Relaxed structures from a DFT study of these cases:
- the Σ3 (112)[1-10] symmetric tilt grain boundary in bcc Mo; pulled along its normal at 0 K with the lateral lattice held, 20-site bicrystal 2.7 Å across at its narrowest with boundaries 13 Å apart
- a perfect crystal of bcc Mo; pulled normal to (112) at 0 K with the lateral lattice held and no shear, in its smallest cell

They can include metastable forms, forms that only their symmetry keeps from distorting, and reference structures, such as a clean host or a free molecule. Many lattices were held, and may come from another functional. Learned potentials proposed many of the starting structures, and made any amorphous part.

A periodic cell (1 Mo atom), relaxed in r2SCAN with the lattice held, which leaves a tensile stress of 27.7 GPa along z:
1
Lattice="0 0.9108 2.8081 0 2.7325 0 -2.2311 -0.9108 1.404" pbc="T T T"
Mo 0 0 0

A periodic cell (1 Mo atom), relaxed in r2SCAN with the lattice held, which leaves a tensile stress of 32.9 GPa along z:
1
Lattice="0 0.9108 2.8853 0 2.7325 0 -2.2311 -0.9108 1.4427" pbc="T T T"
Mo 0 0 0

A periodic cell (1 Mo atom), relaxed in r2SCAN with the lattice held, which leaves a tensile stress of 36.5 GPa along z:
1
Lattice="0 0.9108 2.9626 0 2.7325 0 -2.2311 -0.9108 1.4813" pbc="T T T"
Mo 0 0 0

A periodic cell (1 Mo atom), relaxed in r2SCAN with the lattice held, which leaves a tensile stress of 39.1 GPa along z:
1
Lattice="0 0.9108 3.0399 0 2.7325 0 -2.2311 -0.9108 1.52" pbc="T T T"
Mo 0 0 0

A periodic cell (1 Mo atom), relaxed in r2SCAN with the lattice held, which leaves a tensile stress of 41.1 GPa along z:
1
Lattice="0 0.9108 3.1172 0 2.7325 0 -2.2311 -0.9108 1.5586" pbc="T T T"
Mo 0 0 0

A periodic cell (1 Mo atom), relaxed in r2SCAN with the lattice held, which leaves a tensile stress of 42.5 GPa along z:
1
Lattice="0 0.9108 3.1945 0 2.7325 0 -2.2311 -0.9108 1.5972" pbc="T T T"
Mo 0 0 0

A periodic cell (1 Mo atom), relaxed in r2SCAN with the lattice held, which leaves a tensile stress of 43.5 GPa along z:
1
Lattice="0 0.9108 3.2718 0 2.7325 0 -2.2311 -0.9108 1.6359" pbc="T T T"
Mo 0 0 0

A periodic cell (1 Mo atom), relaxed in r2SCAN with the lattice held, which leaves a tensile stress of 44.1 GPa along z:
1
Lattice="0 0.9108 3.3491 0 2.7325 0 -2.2311 -0.9108 1.6745" pbc="T T T"
Mo 0 0 0

A periodic cell (1 Mo atom), relaxed in r2SCAN with the lattice held, which leaves a tensile stress of 44.4 GPa along z:
1
Lattice="0 0.9108 3.4263 0 2.7325 0 -2.2311 -0.9108 1.7132" pbc="T T T"
Mo 0 0 0

A periodic cell (1 Mo atom), relaxed in r2SCAN with the lattice held, which leaves a tensile stress of 44.1 GPa along z:
1
Lattice="0 0.9108 3.5809 0 2.7325 0 -2.2311 -0.9108 1.7905" pbc="T T T"
Mo 0 0 0

A periodic cell (1 Mo atom), relaxed in r2SCAN with the lattice held, which leaves a tensile stress of 43.6 GPa along z:
1
Lattice="0 0.9108 3.6582 0 2.7325 0 -2.2311 -0.9108 1.8291" pbc="T T T"
Mo 0 0 0

A periodic cell (1 Mo atom), relaxed in r2SCAN with the lattice held, which leaves a tensile stress of 44.4 GPa along z:
1
Lattice="0 0.9108 3.4843 0 2.7325 0 -2.2311 -0.9108 1.7422" pbc="T T T"
Mo 0 0 0

A periodic cell (1 Mo atom), relaxed in PBEsol with the lattice held, which leaves a tensile stress of 0.0 GPa along z:
1
Lattice="0 0.9041 2.5572 0 2.7123 0 -2.2146 -0.9041 1.2786" pbc="T T T"
Mo 0 0 0

A periodic cell (1 Mo atom), relaxed in PBEsol with the lattice held, which leaves a tensile stress of 11.9 GPa along z:
1
Lattice="0 0.9041 2.6339 0 2.7123 0 -2.2146 -0.9041 1.3169" pbc="T T T"
Mo 0 0 0

A periodic cell (1 Mo atom), relaxed in PBEsol with the lattice held, which leaves a tensile stress of 21.2 GPa along z:
1
Lattice="0 0.9041 2.7106 0 2.7123 0 -2.2146 -0.9041 1.3553" pbc="T T T"
Mo 0 0 0

A periodic cell (1 Mo atom), relaxed in PBEsol with the lattice held, which leaves a tensile stress of 28.1 GPa along z:
1
Lattice="0 0.9041 2.7873 0 2.7123 0 -2.2146 -0.9041 1.3937" pbc="T T T"
Mo 0 0 0

A periodic cell (1 Mo atom), relaxed in PBEsol with the lattice held, which leaves a tensile stress of 33.5 GPa along z:
1
Lattice="0 0.9041 2.864 0 2.7123 0 -2.2146 -0.9041 1.432" pbc="T T T"
Mo 0 0 0

A periodic cell (1 Mo atom), relaxed in PBEsol with the lattice held, which leaves a tensile stress of 37.4 GPa along z:
1
Lattice="0 0.9041 2.9407 0 2.7123 0 -2.2146 -0.9041 1.4704" pbc="T T T"
Mo 0 0 0

A periodic cell (1 Mo atom), relaxed in PBEsol with the lattice held, which leaves a tensile stress of 40.1 GPa along z:
1
Lattice="0 0.9041 3.0175 0 2.7123 0 -2.2146 -0.9041 1.5087" pbc="T T T"
Mo 0 0 0

A periodic cell (1 Mo atom), relaxed in PBEsol with the lattice held, which leaves a tensile stress of 42.1 GPa along z:
1
Lattice="0 0.9041 3.0942 0 2.7123 0 -2.2146 -0.9041 1.5471" pbc="T T T"
Mo 0 0 0

A periodic cell (1 Mo atom), relaxed in PBEsol with the lattice held, which leaves a tensile stress of 43.6 GPa along z:
1
Lattice="0 0.9041 3.1709 0 2.7123 0 -2.2146 -0.9041 1.5854" pbc="T T T"
Mo 0 0 0

A periodic cell (1 Mo atom), relaxed in PBEsol with the lattice held, which leaves a tensile stress of 44.6 GPa along z:
1
Lattice="0 0.9041 3.2476 0 2.7123 0 -2.2146 -0.9041 1.6238" pbc="T T T"
Mo 0 0 0

A periodic cell (1 Mo atom), relaxed in PBEsol with the lattice held, which leaves a tensile stress of 45.3 GPa along z:
1
Lattice="0 0.9041 3.3243 0 2.7123 0 -2.2146 -0.9041 1.6622" pbc="T T T"
Mo 0 0 0

A periodic cell (1 Mo atom), relaxed in PBEsol with the lattice held, which leaves a tensile stress of 45.6 GPa along z:
1
Lattice="0 0.9041 3.401 0 2.7123 0 -2.2146 -0.9041 1.7005" pbc="T T T"
Mo 0 0 0

A periodic cell (1 Mo atom), relaxed in PBEsol with the lattice held, which leaves a tensile stress of 45.3 GPa along z:
1
Lattice="0 0.9041 3.5545 0 2.7123 0 -2.2146 -0.9041 1.7772" pbc="T T T"
Mo 0 0 0

A periodic cell (1 Mo atom), relaxed in PBEsol with the lattice held, which leaves a tensile stress of 44.9 GPa along z:
1
Lattice="0 0.9041 3.6312 0 2.7123 0 -2.2146 -0.9041 1.8156" pbc="T T T"
Mo 0 0 0

A periodic cell (1 Mo atom), relaxed in PBEsol with the lattice held, which leaves a tensile stress of 45.7 GPa along z:
1
Lattice="0 0.9041 3.4394 0 2.7123 0 -2.2146 -0.9041 1.7197" pbc="T T T"
Mo 0 0 0

A periodic cell (1 Mo atom), relaxed in PBEsol with the lattice held, which leaves a tensile stress of 45.6 GPa along z:
1
Lattice="0 0.9041 3.4586 0 2.7123 0 -2.2146 -0.9041 1.7293" pbc="T T T"
Mo 0 0 0

A periodic cell (1 Mo atom), relaxed in RPBE with the lattice held, which leaves a tensile stress of 0.1 GPa along z:
1
Lattice="0 0.9172 2.5942 0 2.7516 0 -2.2466 -0.9172 1.2971" pbc="T T T"
Mo 0 0 0

A periodic cell (1 Mo atom), relaxed in RPBE with the lattice held, which leaves a tensile stress of 10.7 GPa along z:
1
Lattice="0 0.9172 2.672 0 2.7516 0 -2.2466 -0.9172 1.336" pbc="T T T"
Mo 0 0 0
